Relaxed structures: Pnnm PtO2(100) on P4/nmm SnO(001)

5 cells of PtO2(100) on 5 of SnO(001), with [011] along [110]; the film is strained by +4.9% and −3.7% in the plane and −0.7% along its normal. The learned potential PET-MAD placed the film on the substrate, for up to three pairs of terminations. DFT then relaxed up to 6 Å on each side of the interface, with the rest of the substrate held and the rest of the film rigid, and the same atoms of each slab alone.

The interface (150 O, 50 Pt and 50 Sn atoms), relaxed in r2SCAN+rVV10:
250
Lattice="3.7972 3.7972 0 -11.3917 7.5945 0 0 0 60.48" pbc="T T F"
Sn -0.005 1.901 7.803
Sn -7.599 5.698 7.803
Sn -3.802 5.698 7.803
Sn -0.005 5.698 7.803
Sn -7.599 9.496 7.803
O -0.006 0.003 8.965
O -1.905 1.902 8.965
O 1.893 1.902 8.965
O -3.803 3.801 8.965
O -0.006 3.801 8.965
O -5.702 5.699 8.965
O -1.905 5.699 8.965
O -7.6 7.598 8.965
O -3.803 7.598 8.965
O -5.702 9.496 8.965
Sn -5.7 3.8 10.117
Sn -1.903 3.8 10.117
Sn 1.894 3.801 10.117
Sn -9.497 7.598 10.117
Sn -5.7 7.598 10.117
Sn 0 1.899 12.709
Sn -7.594 5.696 12.709
Sn -3.797 5.696 12.709
Sn 0 5.696 12.709
Sn -7.594 9.493 12.709
O 0 0 13.86
O -1.899 1.899 13.86
O 1.899 1.899 13.86
O -3.797 3.797 13.86
O 0 3.797 13.86
O -5.696 5.696 13.86
O -1.899 5.696 13.86
O -7.594 7.594 13.86
O -3.797 7.594 13.86
O -5.696 9.493 13.86
Sn -5.696 3.797 15.012
Sn -1.899 3.797 15.012
Sn 1.899 3.797 15.012
Sn -9.493 7.594 15.012
Sn -5.696 7.594 15.012
Sn 0 1.899 17.479
Sn -7.594 5.696 17.479
Sn -3.797 5.696 17.479
Sn 0 5.696 17.479
Sn -7.594 9.493 17.479
O 0 0 18.631
O -1.899 1.899 18.631
O 1.899 1.899 18.631
O -3.797 3.797 18.631
O 0 3.797 18.631
O -5.696 5.696 18.631
O -1.899 5.696 18.631
O -7.594 7.594 18.631
O -3.797 7.594 18.631
O -5.696 9.493 18.631
Sn -5.696 3.797 19.783
Sn -1.899 3.797 19.783
Sn 1.899 3.797 19.783
Sn -9.493 7.594 19.783
Sn -5.696 7.594 19.783
Sn 0 1.899 22.25
Sn -7.594 5.696 22.25
Sn -3.797 5.696 22.25
Sn 0 5.696 22.25
Sn -7.594 9.493 22.25
O 0 0 23.402
O -1.899 1.899 23.402
O 1.899 1.899 23.402
O -3.797 3.797 23.402
O 0 3.797 23.402
O -5.696 5.696 23.402
O -1.899 5.696 23.402
O -7.594 7.594 23.402
O -3.797 7.594 23.402
O -5.696 9.493 23.402
Sn -5.696 3.797 24.553
Sn -1.899 3.797 24.553
Sn 1.899 3.797 24.553
Sn -9.493 7.594 24.553
Sn -5.696 7.594 24.553
Sn 0.202 5.753 27.033
Sn -3.589 6.078 27.149
Sn 0.094 1.799 27.204
Sn -8.242 5.601 27.321
Sn -7.793 9.235 27.411
O -3.474 3.934 28.059
O -3.247 7.923 28.132
O 0.146 3.89 28.187
O -1.756 1.963 28.33
O -1.632 5.898 28.288
O -6.077 8.681 28.393
O -7.633 11.293 28.436
O 1.772 1.866 28.534
O -5.153 5.994 28.596
O -8.19 7.222 28.688
Sn -5.271 4.037 29.151
Sn -1.767 3.949 29.328
Sn 1.872 3.922 29.44
Sn -6.334 7.114 29.865
Sn -9.832 7.872 29.979
O 0.276 1.958 30.813
O -2.926 2.743 30.786
O -8.194 9.036 30.813
O -5.134 8.393 30.856
O -2.205 7.378 30.955
Pt -4.114 4.213 31.59
Pt -7.125 5.127 31.63
Pt 1.923 2.753 31.729
Pt -1.133 3.328 31.699
Pt -6.407 9.709 31.683
O -2.346 4.879 32.223
O -5.327 5.752 32.22
O -8.417 6.57 32.286
O 0.591 4.108 32.369
O -7.725 11.071 32.374
O -6.535 8.275 33.249
O -0.472 6.632 33.332
O -3.496 7.506 33.266
O -9.583 9.046 33.336
O -1.257 2.153 33.412
Pt -2.25 6.027 33.929
Pt -5.256 6.844 33.918
Pt 0.043 0.764 34.019
Pt 0.768 5.259 34.013
Pt -8.287 7.626 33.966
O -4.046 5.329 34.514
O -7.037 6.129 34.537
O 2.093 3.811 34.598
O -1.009 4.551 34.563
O -10.052 6.889 34.574
O -2.116 7.235 35.541
O 0.178 1.929 35.617
O -2.878 2.678 35.589
O -5.141 8.006 35.552
O -8.168 8.767 35.59
Pt 1.948 2.633 36.19
Pt -1.108 3.39 36.184
Pt -4.145 4.154 36.157
Pt -7.17 4.917 36.156
Pt -6.403 9.475 36.174
O 0.672 4.102 36.772
O -2.365 4.861 36.772
O -5.403 5.621 36.772
O -8.441 6.38 36.772
O -7.682 10.937 36.772
O -1.225 2.202 37.787
O -4.263 2.962 37.787
O -3.504 7.518 37.787
O -6.542 8.278 37.787
O -9.579 9.037 37.787
Pt 0.046 0.731 38.398
Pt 0.805 5.287 38.398
Pt -2.233 6.047 38.398
Pt -5.27 6.806 38.398
Pt -8.308 7.566 38.398
O 2.075 3.814 39.005
O -0.963 4.574 39.005
O -4.001 5.333 39.005
O -7.039 6.093 39.005
O -10.077 6.852 39.005
O 0.176 1.915 40.024
O -2.862 2.674 40.024
O -2.103 7.231 40.024
O -5.14 7.991 40.024
O -8.178 8.75 40.024
Pt 1.943 2.629 40.632
Pt -1.094 3.388 40.632
Pt -4.132 4.147 40.632
Pt -7.17 4.907 40.632
Pt -6.411 9.464 40.632
O 0.672 4.102 41.242
O -2.365 4.861 41.242
O -5.403 5.621 41.242
O -8.441 6.38 41.242
O -7.682 10.937 41.242
O -1.225 2.202 42.258
O -4.263 2.962 42.258
O -3.504 7.518 42.258
O -6.542 8.278 42.258
O -9.579 9.037 42.258
Pt 0.046 0.731 42.868
Pt 0.805 5.287 42.868
Pt -2.233 6.047 42.868
Pt -5.27 6.806 42.868
Pt -8.308 7.566 42.868
O 2.075 3.814 43.475
O -0.963 4.574 43.475
O -4.001 5.333 43.475
O -7.039 6.093 43.475
O -10.077 6.852 43.475
O 0.176 1.915 44.494
O -2.862 2.674 44.494
O -2.103 7.231 44.494
O -5.14 7.991 44.494
O -8.178 8.75 44.494
Pt 1.943 2.629 45.102
Pt -1.094 3.388 45.102
Pt -4.132 4.147 45.102
Pt -7.17 4.907 45.102
Pt -6.411 9.464 45.102
O 0.672 4.102 45.713
O -2.365 4.861 45.713
O -5.403 5.621 45.713
O -8.441 6.38 45.713
O -7.682 10.937 45.713
O -1.225 2.202 46.728
O -4.263 2.962 46.728
O -3.504 7.518 46.728
O -6.542 8.278 46.728
O -9.579 9.037 46.728
Pt 0.046 0.731 47.338
Pt 0.805 5.287 47.338
Pt -2.233 6.047 47.338
Pt -5.27 6.806 47.338
Pt -8.308 7.566 47.338
O 2.078 3.826 47.961
O -0.96 4.586 47.961
O -3.998 5.345 47.961
O -7.036 6.104 47.961
O -10.073 6.864 47.961
O 0.174 1.917 48.951
O -2.864 2.676 48.951
O -2.105 7.233 48.951
O -5.142 7.992 48.951
O -8.18 8.752 48.951
Pt 1.934 2.631 49.577
Pt -1.104 3.39 49.577
Pt -4.141 4.149 49.577
Pt -7.179 4.909 49.577
Pt -6.42 9.466 49.577
O 0.667 4.106 50.203
O -2.37 4.865 50.203
O -5.408 5.625 50.203
O -8.446 6.384 50.203
O -7.686 10.941 50.203
O -1.267 2.236 51.192
O -4.304 2.996 51.192
O -3.545 7.553 51.192
O -6.583 8.312 51.192
O -9.621 9.072 51.192
Pt -0.016 0.752 51.782
Pt 0.743 5.309 51.782
Pt -2.294 6.069 51.782
Pt -5.332 6.828 51.782
Pt -8.37 7.588 51.782
O 2.07 4.113 52.626
O -0.968 4.873 52.626
O -4.006 5.632 52.626
O -7.044 6.392 52.626
O -10.082 7.151 52.626

The strained slab of Pnnm PtO2(100) alone (100 O and 50 Pt atoms), relaxed in r2SCAN+rVV10:
150
Lattice="3.7972 3.7972 0 -11.3917 7.5945 0 0 0 35.84" pbc="T T F"
O 0.121 2.314 7.005
O -2.917 3.074 7.005
O -2.157 7.63 7.005
O -5.195 8.389 7.005
O -8.233 9.149 7.005
Pt 1.792 2.679 7.919
Pt -1.246 3.439 7.919
Pt -4.284 4.198 7.919
Pt -7.322 4.958 7.919
Pt -6.562 9.514 7.919
O 0.576 4.146 8.511
O -2.462 4.905 8.511
O -5.5 5.665 8.511
O -8.538 6.424 8.511
O -7.778 10.981 8.511
O -1.221 2.202 9.506
O -4.258 2.961 9.506
O -3.499 7.518 9.506
O -6.537 8.277 9.506
O -9.574 9.037 9.506
Pt 0.037 0.745 10.116
Pt 0.796 5.302 10.116
Pt -2.241 6.061 10.116
Pt -5.279 6.821 10.116
Pt -8.317 7.58 10.116
O 2.071 3.842 10.731
O -0.967 4.602 10.731
O -4.005 5.361 10.731
O -7.042 6.121 10.731
O -10.081 6.88 10.731
O 0.183 1.945 11.734
O -2.855 2.705 11.734
O -2.096 7.262 11.734
O -5.133 8.021 11.734
O -8.171 8.78 11.734
Pt 1.948 2.647 12.342
Pt -1.09 3.407 12.342
Pt -4.128 4.166 12.342
Pt -7.165 4.926 12.342
Pt -6.406 9.482 12.342
O 0.679 4.116 12.939
O -2.359 4.876 12.939
O -5.396 5.635 12.939
O -8.434 6.395 12.939
O -7.675 10.951 12.939
O -1.219 2.217 13.954
O -4.256 2.976 13.954
O -3.497 7.533 13.954
O -6.535 8.292 13.954
O -9.573 9.052 13.954
Pt 0.053 0.746 14.564
Pt 0.812 5.302 14.564
Pt -2.226 6.062 14.564
Pt -5.264 6.821 14.564
Pt -8.301 7.58 14.564
O 2.081 3.829 15.171
O -0.956 4.588 15.171
O -3.994 5.348 15.171
O -7.032 6.107 15.171
O -10.07 6.867 15.171
O 0.182 1.93 16.191
O -2.855 2.689 16.191
O -2.096 7.246 16.191
O -5.134 8.005 16.191
O -8.171 8.765 16.191
Pt 1.95 2.643 16.799
Pt -1.088 3.403 16.799
Pt -4.125 4.162 16.799
Pt -7.163 4.922 16.799
Pt -6.404 9.478 16.799
O 0.679 4.116 17.409
O -2.359 4.876 17.409
O -5.396 5.635 17.409
O -8.434 6.395 17.409
O -7.675 10.951 17.409
O -1.219 2.217 18.424
O -4.256 2.976 18.424
O -3.497 7.533 18.424
O -6.535 8.292 18.424
O -9.573 9.052 18.424
Pt 0.053 0.746 19.035
Pt 0.812 5.302 19.035
Pt -2.226 6.062 19.035
Pt -5.264 6.821 19.035
Pt -8.301 7.58 19.035
O 2.081 3.829 19.642
O -0.956 4.588 19.642
O -3.994 5.348 19.642
O -7.032 6.107 19.642
O -10.07 6.867 19.642
O 0.182 1.93 20.661
O -2.855 2.689 20.661
O -2.096 7.246 20.661
O -5.134 8.005 20.661
O -8.171 8.765 20.661
Pt 1.95 2.643 21.269
Pt -1.088 3.403 21.269
Pt -4.125 4.162 21.269
Pt -7.163 4.922 21.269
Pt -6.404 9.478 21.269
O 0.679 4.116 21.879
O -2.359 4.876 21.879
O -5.396 5.635 21.879
O -8.434 6.395 21.879
O -7.675 10.951 21.879
O -1.219 2.217 22.895
O -4.256 2.976 22.895
O -3.497 7.533 22.895
O -6.535 8.292 22.895
O -9.573 9.052 22.895
Pt 0.053 0.746 23.505
Pt 0.812 5.302 23.505
Pt -2.226 6.062 23.505
Pt -5.264 6.821 23.505
Pt -8.301 7.58 23.505
O 2.084 3.841 24.128
O -0.953 4.6 24.128
O -3.991 5.36 24.128
O -7.029 6.119 24.128
O -10.067 6.879 24.128
O 0.181 1.932 25.117
O -2.857 2.691 25.117
O -2.098 7.248 25.117
O -5.136 8.007 25.117
O -8.173 8.767 25.117
Pt 1.941 2.645 25.744
Pt -1.097 3.405 25.744
Pt -4.135 4.164 25.744
Pt -7.173 4.923 25.744
Pt -6.413 9.48 25.744
O 0.674 4.12 26.37
O -2.364 4.88 26.37
O -5.401 5.639 26.37
O -8.439 6.399 26.37
O -7.68 10.956 26.37
O -1.26 2.251 27.359
O -4.298 3.011 27.359
O -3.538 7.567 27.359
O -6.576 8.327 27.359
O -9.614 9.086 27.359
Pt -0.009 0.767 27.948
Pt 0.75 5.324 27.948
Pt -2.288 6.083 27.948
Pt -5.325 6.843 27.948
Pt -8.363 7.602 27.948
O 2.076 4.128 28.793
O -0.961 4.887 28.793
O -3.999 5.647 28.793
O -7.037 6.406 28.793
O -10.075 7.166 28.793
